Relaxed structures: Im-3m Na(100) on P63/mmc Os(10-10)

2 cells of Na(100) on 3 of Os(10-10), with [001] along [0001]; the film is strained by +3.1% and −2.2% in the plane and −0.5% along its normal. The learned potential PET-MAD placed the film on the substrate, for up to three pairs of terminations. DFT then relaxed up to 6 Å on each side of the interface, with the rest of the substrate held and the rest of the film rigid, and the same atoms of each slab alone.

The interface (Na12Os30), relaxed in r2SCAN+rVV10:
42
Lattice="0 4.3148 0 -8.1854 0 0 0 0 35.84" pbc="T T F"
Os -8.181 3.238 6.97
Os -5.453 3.238 6.97
Os -2.724 3.238 6.97
Os -6.818 1.079 7.632
Os -4.09 1.079 7.632
Os -1.361 1.079 7.632
Os -6.82 3.235 9.192
Os -4.091 3.235 9.192
Os -1.363 3.235 9.192
Os -5.456 1.079 9.977
Os -2.728 1.079 9.977
Os 0.001 1.079 9.977
Os -5.457 3.236 11.58
Os -2.728 3.236 11.58
Os 0 3.236 11.58
Os -6.82 1.079 12.359
Os -4.093 1.079 12.359
Os -1.364 1.079 12.354
Os -1.364 3.236 13.941
Os -6.82 3.236 13.951
Os -4.093 3.236 13.951
Os -8.184 1.079 14.722
Os -5.456 1.079 14.73
Os -2.728 1.079 14.722
Os -5.456 3.236 16.321
Os -2.72 3.236 16.266
Os -0.009 3.236 16.267
Os -6.82 1.079 17.013
Os -4.091 1.08 17.013
Os -1.363 1.078 17.037
Na -7.686 3.239 19.052
Na -3.163 3.239 19.055
Na -5.429 1.084 19.898
Na -1.323 1.084 20.58
Na -7.366 3.249 22.739
Na -3.451 3.249 22.741
Na -5.407 1.093 24.974
Na -1.314 1.093 24.974
Na -7.456 3.253 27.012
Na -3.363 3.253 27.012
Na -5.408 1.098 29.15
Na -1.315 1.098 29.15

The strained slab of Im-3m Na(100) alone (Na12), relaxed in r2SCAN+rVV10:
12
Lattice="0 4.3148 0 -8.1854 0 0 0 0 24" pbc="T T F"
Na -7.447 3.255 6.556
Na -3.352 3.259 6.559
Na -5.401 1.1 8.685
Na -1.304 1.1 8.688
Na -7.444 3.257 10.845
Na -3.353 3.256 10.841
Na -5.397 1.099 13.027
Na -1.304 1.099 13.027
Na -7.446 3.259 15.065
Na -3.353 3.259 15.065
Na -5.398 1.104 17.203
Na -1.305 1.104 17.203
